Relaxed structures from a DFT study of the aqueous equilibrium [Sb(C4H4O6)(OH)(H2O)2] ⇌ [Sb(C4H3O6)(OH)(H2O)]⁻ + H2O + H⁺; ligand, in any protonation state: L-tartrate

They can include metastable forms and fragments. Learned potentials proposed many of the starting structures.

A dissolved species (4 C, 5 H, 7 O and 1 Sb atoms, singlet), relaxed in B3LYP-D4 in a continuum of water:
17
pbc="F F F"
Sb 1.191 0.598 2.465
O 2.43 -0.246 1.015
C 2.046 -0.082 -0.233
O 2.651 -0.556 -1.181
C 0.763 0.752 -0.415
O 0.362 1.359 0.792
C -0.353 -0.129 -1.011
O -0.649 -1.303 -0.289
C -1.617 0.718 -1.222
O -1.618 1.79 -1.793
O -2.735 0.175 -0.759
H 0.997 1.533 -1.157
H -0.027 -0.432 -2.02
O 0.059 -1.059 2.34
H -2.505 -0.695 -0.36
H -0.467 -1.228 3.14
H -0.53 -1.195 0.688

A dissolved species (4 C, 5 H, 7 O and 1 Sb atoms, singlet), relaxed in B3LYP-D4 in a continuum of water:
17
pbc="F F F"
Sb 0.541 -1.648 -1.491
O -0.657 -0.28 -2.783
C -0.801 0.866 -2.187
O -1.515 1.782 -2.589
C -0.01 0.948 -0.864
O 1.19 0.216 -1.006
C -0.864 0.199 0.214
O -0.906 -1.167 -0.125
C -0.224 0.402 1.585
O -0.57 1.557 2.134
O 0.537 -0.389 2.117
H 0.19 1.991 -0.587
H -1.88 0.623 0.241
O 1.851 -2.124 0.456
H -0.103 1.682 2.984
H 1.417 -1.601 1.178
H 1.801 -3.058 0.721

A dissolved species (4 C, 7 H, 8 O and 1 Sb atoms, singlet), relaxed in B3LYP-D4 in a continuum of water:
20
pbc="F F F"
Sb -2.151 0.567 0.797
O 0.389 1.52 -1.627
C 0.87 0.513 -1.134
O 2.171 0.423 -0.916
C 0.024 -0.745 -0.85
O -1.333 -0.45 -0.758
C 0.496 -1.66 0.313
O 1.882 -1.93 0.162
C 0.208 -1.197 1.749
O -0.99 -0.785 2.031
O 1.096 -1.331 2.591
H 0.18 -1.348 -1.766
H -0.086 -2.593 0.203
O -2.317 2.091 -1.115
O -0.598 1.743 1.287
H 2.251 -2 1.065
H -2.443 3.025 -0.875
H -0.623 2.6 0.83
H -1.404 2.02 -1.481
H 2.376 -0.464 -0.504

A dissolved species (4 C, 5 H, 7 O and 1 Sb atoms, singlet), relaxed in B3LYP-D4 in a continuum of water:
17
pbc="F F F"
Sb 1.478 -1.758 -0.203
O 2.781 -0.198 0.709
C 2.047 0.78 1.149
O 2.483 1.841 1.591
C 0.536 0.496 1.01
O 0.313 -0.884 1.218
C 0.163 0.789 -0.482
O 0.808 -0.164 -1.296
C -1.353 0.709 -0.643
O -1.956 1.831 -0.28
O -1.956 -0.275 -1.038
H -0.048 1.104 1.713
H 0.485 1.808 -0.75
O -0.614 -2.66 -0.974
H -2.926 1.732 -0.344
H -1.214 -1.874 -1.034
H -1.026 -3.277 -0.346

A dissolved species (4 C, 7 H, 8 O and 1 Sb atoms, singlet), relaxed in B3LYP-D4 in a continuum of water:
20
pbc="F F F"
Sb -1.769 -1.417 0.02
O -0.508 1.892 2.134
C -0.821 1.052 1.3
O -1.335 -0.11 1.618
C -0.625 1.292 -0.209
O -1.251 0.296 -0.973
C 0.883 1.398 -0.52
O 1.651 0.287 -0.116
C 1.082 1.683 -2.015
O 1.959 0.894 -2.621
O 0.51 2.575 -2.611
H -1.073 2.275 -0.431
H 1.27 2.286 0.008
O -1.617 -2.871 2.079
O 0.16 -1.963 -0.228
H 1.146 -0.565 -0.195
H 2.311 0.268 -1.948
H -0.819 -2.693 2.606
H -1.559 -3.811 1.839
H 0.405 -2.767 0.26

A dissolved species (4 C, 7 H, 8 O and 1 Sb atoms, singlet), relaxed in B3LYP-D4 in a continuum of water:
20
pbc="F F F"
Sb 0.816 1.316 0.853
O -2.748 -0.723 1.426
C -1.639 -0.283 1.137
O -1.102 0.761 1.706
C -0.773 -0.906 0.028
O 0.585 -0.593 0.228
C -1.216 -0.424 -1.385
O -2.476 -0.932 -1.755
C -1.228 1.104 -1.564
O -0.33 1.798 -0.916
O -2.025 1.631 -2.333
H -0.905 -1.998 0.06
H -0.425 -0.785 -2.069
O 1.872 0.042 2.711
O 2.742 0.984 -0.629
H -2.405 -1.893 -1.86
H 2.104 -0.862 2.439
H 2.704 0.445 3.012
H 3.581 1.274 -0.231
H 2.869 0.047 -0.86

A dissolved species (4 C, 5 H, 7 O and 1 Sb atoms, singlet), relaxed in B3LYP-D4 in a continuum of water:
17
pbc="F F F"
Sb -0.031 1.905 -1.067
O -2.454 -1.439 -1.392
C -1.736 -0.491 -1.096
O -1.327 0.41 -1.95
C -1.187 -0.28 0.326
O -0.915 1.088 0.546
C 0.121 -1.09 0.542
O -0.172 -2.459 0.649
C 1.212 -0.847 -0.516
O 1.379 0.364 -0.996
O 1.935 -1.777 -0.847
H -1.93 -0.633 1.055
H 0.548 -0.699 1.486
O 1.417 2.791 0.653
H 0.588 -2.951 0.289
H 1.269 2.364 1.515
H 1.284 3.743 0.803

A dissolved species (4 C, 9 H, 9 O and 1 Sb atoms, singlet), relaxed in B3LYP-D4 in a continuum of water:
23
pbc="F F F"
Sb -0.158 0.46 -1.367
O -1.908 -1.026 1.53
C -0.932 -0.511 2.249
O -0.84 -0.77 3.442
C 0.099 0.417 1.581
O -0.43 1.195 0.549
C 1.298 -0.43 1.024
O 1.024 -0.834 -0.28
C 2.585 0.391 1.157
O 3.09 0.643 2.236
O 3.088 0.804 -0.002
H 0.466 1.061 2.394
H 1.451 -1.31 1.672
O -2.247 2.162 -1.56
O -1.688 -0.862 -1.042
O 0.617 -1.434 -3.056
H 3.9 1.323 0.158
H -2.714 2.024 -2.4
H -2.908 1.961 -0.877
H -2.498 -0.597 -1.508
H -1.85 -0.877 0.524
H -0.005 -1.488 -3.8
H 0.56 -2.303 -2.625

A dissolved species with 12 outer waters (4 C, 31 H, 20 O and 1 Sb atoms, singlet), relaxed in B3LYP-D4 in a continuum of water:
56
pbc="F F F"
Sb -1.241 -0.945 -1.543
O -0.929 3.029 -0.396
C -0.857 1.923 -0.933
O -1.372 0.85 -0.412
C -0.129 1.72 -2.269
O -0.455 0.483 -2.83
C 1.39 1.878 -2.027
O 1.923 1.012 -1.049
C 2.147 1.731 -3.351
O 3.186 0.912 -3.319
O 1.841 2.337 -4.362
H -0.439 2.544 -2.934
H 1.573 2.912 -1.692
O -1.673 -1.592 0.731
O 0.677 -1.336 -1.103
H 1.528 0.094 -1.094
H 3.267 0.553 -2.407
H -0.884 -1.397 1.32
H -1.764 -2.584 0.729
H 0.827 -2.19 -0.626
O -3.148 0.216 2.374
H -2.796 -0.44 1.736
H -4.104 0.007 2.494
O -0.077 2.497 3.381
H -0.362 1.697 3.87
H -0.897 2.748 2.891
O 1.052 -3.796 0.089
H 1.443 -3.696 0.997
H 1.644 -4.391 -0.397
O 0.342 -1.074 2.408
H 0.886 -0.296 2.113
H -0.156 -0.746 3.194
O 5.003 0.281 -5.68
H 4.425 0.901 -6.18
H 4.602 0.285 -4.796
O 1.919 -3.261 2.587
H 1.57 -3.87 3.255
H 1.341 -2.455 2.638
O 1.73 1.159 1.751
H 1.681 1.311 0.785
H 1.088 1.766 2.189
O 3.207 2.116 -6.8
H 2.592 1.724 -7.438
H 2.692 2.191 -5.966
O -1.617 -4.27 0.482
H -1.746 -4.81 1.275
H -0.639 -4.251 0.334
O -2.426 2.903 1.958
H -1.968 2.956 1.089
H -2.724 1.968 2.031
O -1.251 0.087 4.319
H -2.053 0.111 3.737
H -1.538 -0.275 5.17
O -5.836 -0.255 2.803
H -6.394 0.218 2.165
H -6.097 -1.185 2.708

A dissolved species with 12 outer waters (4 C, 29 H, 19 O and 1 Sb atoms, singlet), relaxed in B3LYP-D4 in a continuum of water:
53
pbc="F F F"
Sb 1.726 0.597 2.156
O 3.343 -0.518 1.182
C 3.361 -0.491 -0.108
O 4.198 -1.078 -0.8
C 2.216 0.3 -0.765
O 1.477 1.036 0.18
C 1.306 -0.713 -1.496
O 0.932 -1.797 -0.691
C 0.101 0.025 -2.078
O 0.253 0.958 -2.854
O -1.106 -0.359 -1.72
H 2.655 0.983 -1.509
H 1.866 -1.114 -2.355
O 0.701 -1.142 2.016
H -1.162 -1.174 -1.13
H -0.134 -1.064 2.539
H 0.683 -1.525 0.225
O 2.023 -4.3 -0.434
H 2.948 -4.161 -0.13
H 1.719 -3.396 -0.671
O -1.61 -0.534 3.444
H -2.346 -0.661 2.784
H -1.934 -0.863 4.296
O -3.346 -0.702 1.401
H -3.053 0.153 1.011
H -2.898 -1.376 0.841
O -1.878 -2.433 -0.211
H -1.248 -2.989 0.315
H -2.381 -3.053 -0.76
O 0.955 3.675 -0.27
H 1.12 2.709 -0.144
H 0.818 4.015 0.628
O -1.152 4.609 -1.818
H -0.397 4.238 -1.303
H -1.341 3.94 -2.518
O -1.751 2.649 -3.693
H -1.105 1.96 -3.411
H -2.621 2.277 -3.486
O -0.391 1.63 2.295
H -0.948 1.629 1.462
H -0.906 1.058 2.914
O -0.089 -3.843 1.398
H 0.646 -4.167 0.832
H 0.28 -3.028 1.793
O -2.146 1.551 0.292
H -1.87 1.17 -0.559
H -2.585 2.419 0.09
O -3.264 3.959 -0.263
H -3.305 4.528 0.52
H -2.506 4.308 -0.805
O 4.677 -3.633 0.244
H 4.838 -3.563 1.197
H 4.627 -2.701 -0.069

A dissolved species with 12 outer waters (4 C, 33 H, 21 O and 1 Sb atoms, singlet), relaxed in B3LYP-D4 in a continuum of water:
59
pbc="F F F"
Sb -1.567 -0.212 0.888
O 1.029 2.678 2.615
C 0.349 1.917 1.918
O -0.319 0.917 2.386
C 0.285 2.102 0.394
O -0.735 1.331 -0.187
C 1.67 1.751 -0.203
O 2.133 0.469 0.149
C 1.642 1.999 -1.715
O 1.809 0.993 -2.54
O 1.485 3.133 -2.15
H 0.101 3.17 0.198
H 2.39 2.483 0.193
O -1.824 -1.964 3.091
O 0.07 -1.289 0.389
H 1.401 -0.197 0.218
H 1.703 0.067 -2.161
H -0.994 -2.28 3.512
H -2.11 -2.723 2.539
H 0.193 -2.155 0.857
O -2.443 -0.642 -1.238
H -2.725 -1.6 -1.268
H -1.9 -0.478 -2.066
O -1.057 -0.314 -3.489
H -0.87 0.641 -3.644
H -0.214 -0.715 -3.192
O 0.498 -3.728 1.534
H 1.259 -4.228 1.204
H 0.679 -3.524 2.486
O -0.846 2.461 -3.857
H -1.474 2.642 -3.111
H 0.011 2.794 -3.531
O 2.282 4.936 1.581
H 1.852 4.122 1.93
H 2.969 5.147 2.23
O 3.586 0.257 2.466
H 3.1 0.334 1.61
H 4.233 -0.451 2.325
O 0.657 -2.84 4.066
H 1.067 -1.934 4.169
H 0.803 -3.313 4.898
O -1.673 3.701 -6.183
H -1.373 3.246 -5.36
H -1.78 2.989 -6.832
O -2.185 -4.087 1.251
H -1.198 -4.132 1.288
H -2.5 -4.956 1.542
O 1.515 -0.325 4.188
H 0.781 0.102 3.702
H 2.301 -0.157 3.613
O 1.088 -1.469 -2.091
H 1.692 -2.223 -2.167
H 0.662 -1.531 -1.197
O -3.094 -3.239 -1.193
H -4.047 -3.415 -1.223
H -2.793 -3.581 -0.314
O -2.443 2.795 -1.671
H -3.264 2.289 -1.762
H -1.865 2.238 -1.089

A dissolved species (4 C, 6 H, 8 O and 1 Sb atoms, charge -1, singlet), relaxed in B3LYP-D4 in a continuum of water:
19
pbc="F F F"
Sb 0.592 -0.932 -1.946
O 1.827 0.284 -0.737
C 1.58 0.262 0.549
O 2.187 0.966 1.351
C 0.476 -0.71 0.999
O 0.056 -1.531 -0.06
C -0.692 0.067 1.632
O -1.294 0.955 0.699
C -1.767 -0.9 2.188
O -2.934 -0.723 1.743
O -1.404 -1.752 3.033
H 0.923 -1.324 1.799
H -0.289 0.639 2.485
O -0.843 0.451 -2.036
O 1.817 0.671 -3.55
H -2.246 0.716 0.741
H -1.092 0.702 -1.114
H 1.471 0.56 -4.452
H 1.632 1.598 -3.324

A dissolved species (4 C, 4 H, 7 O and 1 Sb atoms, charge -1, singlet), relaxed in B3LYP-D4 in a continuum of water:
16
pbc="F F F"
Sb 0.991 -2.18 1.563
O -0.865 -1.335 2.071
C -1.455 -0.656 1.113
O -2.514 -0.064 1.277
C -0.722 -0.649 -0.24
O 0.364 -1.551 -0.249
C -0.283 0.782 -0.596
O 0.624 1.308 0.363
C 0.367 0.834 -2.002
O -0.301 0.405 -2.97
O 1.525 1.334 -2.039
H -1.463 -0.96 -0.993
H -1.193 1.406 -0.63
O 1.973 -0.515 2.011
H 1.384 1.606 -0.187
H 1.568 0.234 1.507

A dissolved species (4 C, 4 H, 7 O and 1 Sb atoms, charge -1, singlet), relaxed in B3LYP-D4 in a continuum of water:
16
pbc="F F F"
Sb -1.489 1.434 -0.334
O -1.264 -2.276 -2.202
C -1.321 -1.26 -1.505
O -1.992 -0.192 -1.812
C -0.535 -1.116 -0.188
O -1.292 -0.306 0.698
C 0.774 -0.334 -0.509
O 0.404 0.974 -0.925
C 1.699 -0.333 0.733
O 1.686 0.674 1.505
O 2.399 -1.358 0.901
H -0.33 -2.098 0.259
H 1.309 -0.838 -1.329
O -0.387 2.211 1.595
H -0.143 3.149 1.528
H 0.482 1.671 1.585

A dissolved species (4 C, 6 H, 8 O and 1 Sb atoms, charge -1, singlet), relaxed in B3LYP-D4 in a continuum of water:
19
pbc="F F F"
Sb 0.087 1.706 -0.065
O -2.095 -0.199 2.977
C -1.339 0.246 2.106
O -1.116 1.501 1.893
C -0.606 -0.679 1.115
O 0.626 -0.075 0.766
C -1.462 -0.75 -0.185
O -1.47 0.544 -0.758
C -0.879 -1.831 -1.127
O -1.179 -3.019 -0.865
O -0.128 -1.468 -2.084
H -0.444 -1.672 1.554
H -2.491 -1.051 0.072
O 1.027 0.828 -2.023
O 2.677 1.905 0.458
H 1.985 0.681 -1.949
H 0.584 -0.095 -2.093
H 3.125 2.397 -0.249
H 3.097 1.029 0.458

A dissolved species with 12 outer waters (4 C, 30 H, 20 O and 1 Sb atoms, charge -1, singlet), relaxed in B3LYP-D4 in a continuum of water:
55
pbc="F F F"
Sb 0.971 -1.255 -1.427
O 1.823 0.408 -0.399
C 1.445 0.617 0.831
O 1.868 1.553 1.508
C 0.423 -0.379 1.389
O 0.257 -1.465 0.523
C -0.907 0.341 1.682
O -1.468 0.885 0.494
C -1.92 -0.618 2.335
O -3.029 -0.726 1.752
O -1.571 -1.201 3.395
H 0.825 -0.718 2.358
H -0.703 1.15 2.404
O -0.718 -0.307 -1.937
O 1.964 0.084 -3.149
H -2.41 0.61 0.509
H -1.096 0.122 -1.134
H 1.643 -0.283 -4.014
H 1.605 1.019 -3.115
O -2.947 -3.472 4.022
H -2.431 -2.642 3.864
H -3.808 -3.263 3.597
O 1.816 4.071 0.281
H 2.384 4.06 -0.521
H 1.993 3.214 0.724
O -1.658 -5.145 2.295
H -2.216 -5.201 1.504
H -2.16 -4.556 2.918
O -5.069 -2.34 2.576
H -4.343 -1.743 2.259
H -5.352 -2.831 1.79
O 0.432 -0.309 5.047
H 0.038 -0.371 5.929
H -0.277 -0.623 4.435
O 3.287 3.821 -2.087
H 3.953 4.438 -2.427
H 3.753 2.96 -1.934
O 0.784 -3.897 1.677
H -0.086 -4.306 1.881
H 0.571 -3.029 1.261
O -0.537 3.167 -0.894
H 0.235 3.534 -0.401
H -0.841 2.398 -0.37
O 0.775 -0.733 -5.467
H 0.005 -0.18 -5.178
H 0.458 -1.648 -5.428
O 0.996 2.59 -3.1
H 1.787 3.136 -2.899
H 0.4 2.731 -2.322
O 4.197 1.301 -1.59
H 3.431 1.049 -1.031
H 3.995 0.847 -2.425
O -1.08 0.945 -4.325
H -1.015 0.494 -3.445
H -0.47 1.698 -4.222

A dissolved species with 12 outer waters (4 C, 28 H, 19 O and 1 Sb atoms, charge -1, singlet), relaxed in B3LYP-D4 in a continuum of water:
52
pbc="F F F"
Sb 1.468 -2.086 2.283
O -0.658 -2.543 2.649
C -1.448 -2.333 1.65
O -2.664 -2.554 1.667
C -0.781 -1.76 0.389
O 0.621 -1.789 0.473
C -1.305 -0.331 0.141
O -1.021 0.518 1.247
C -0.683 0.272 -1.131
O -0.857 -0.332 -2.221
O -0.028 1.337 -0.968
H -1.115 -2.383 -0.456
H -2.395 -0.394 -0.014
O 1.139 -0.21 2.927
H -0.6 1.312 0.856
H 0.418 0.169 2.373
O -3.125 3.368 4.115
H -2.818 2.44 3.968
H -2.317 3.901 4.076
O 3.514 1.691 -3.219
H 4.39 1.987 -3.508
H 3.197 1.036 -3.897
O 2.329 -0.145 -4.841
H 1.444 0.29 -4.882
H 2.2 -0.811 -4.126
O -0.176 1.057 -4.55
H -0.446 0.529 -3.762
H 0.197 1.87 -4.142
O -2.781 -2.257 -2.632
H -3.138 -2.029 -3.502
H -2.09 -1.574 -2.46
O 3.305 -1.252 1.004
H 3.981 -0.849 1.574
H 3.093 -0.578 0.296
O 1.721 -1.704 -2.609
H 0.778 -1.457 -2.576
H 2.126 -1.072 -1.975
O -0.209 -0.015 5.279
H 0.178 0.701 5.804
H 0.38 -0.104 4.487
O 2.656 0.419 -0.942
H 3.119 0.9 -1.668
H 1.774 0.838 -0.871
O -2.349 0.756 3.711
H -1.955 0.67 2.815
H -1.612 0.522 4.326
O -4.004 -1.493 3.913
H -3.601 -2.011 3.186
H -3.479 -0.661 3.896
O 1.026 3.014 -2.919
H 1.947 2.694 -3.021
H 0.65 2.442 -2.211

A dissolved species with 12 outer waters (4 C, 32 H, 21 O and 1 Sb atoms, charge -1, singlet), relaxed in B3LYP-D4 in a continuum of water:
58
pbc="F F F"
Sb 0.718 -0.021 -1.192
O 1.032 1.927 -0.134
C 0.055 2.29 0.621
O 0.032 3.349 1.262
C -1.129 1.313 0.658
O -0.721 0.025 0.248
C -2.25 1.837 -0.258
O -1.721 2.1 -1.547
C -3.379 0.794 -0.354
O -3.917 0.397 0.71
O -3.669 0.402 -1.519
H -1.5 1.262 1.691
H -2.666 2.76 0.182
O 2.089 -0.768 0.064
O 0.014 -2.233 -1.315
O 4.751 1.203 -1.057
H -2.262 1.562 -2.16
H 2.875 -1.096 -0.435
H -0.974 -2.273 -1.515
H 0.15 -2.739 -0.457
H 4.518 1.383 -0.114
H 4.513 0.271 -1.224
O 4.128 -1.583 -1.591
H 3.495 -2.107 -2.146
H 4.765 -2.226 -1.244
O -2.58 -2.23 -1.8
H -2.831 -1.292 -1.923
H -3.101 -2.471 -1
O -0.17 -1.385 2.515
H -0.424 -0.892 1.696
H 0.681 -0.969 2.762
O 2.843 2.957 -2.086
H 3.548 2.331 -1.8
H 2.148 2.821 -1.416
O 0.328 -3.566 0.969
H 1.252 -3.84 1.071
H 0.2 -2.833 1.628
O 2.184 -2.909 -3.003
H 1.368 -2.806 -2.466
H 2.314 -3.866 -3.087
O -4.405 -2.369 0.366
H -5.09 -2.227 -0.32
H -4.205 -1.444 0.637
O 2.633 4.312 1.403
H 2.701 4.843 2.211
H 1.686 4.037 1.356
O 2.417 -0.068 2.594
H 2.332 -0.363 1.644
H 3.024 -0.702 3.004
O 4.127 1.956 1.543
H 3.536 1.307 1.982
H 3.601 2.788 1.499
O -5.923 -1.188 -1.738
H -5.871 -1.622 -2.602
H -5.132 -0.596 -1.702
O -3.729 1.65 3.141
H -3.777 1.211 2.257
H -4.63 1.595 3.491
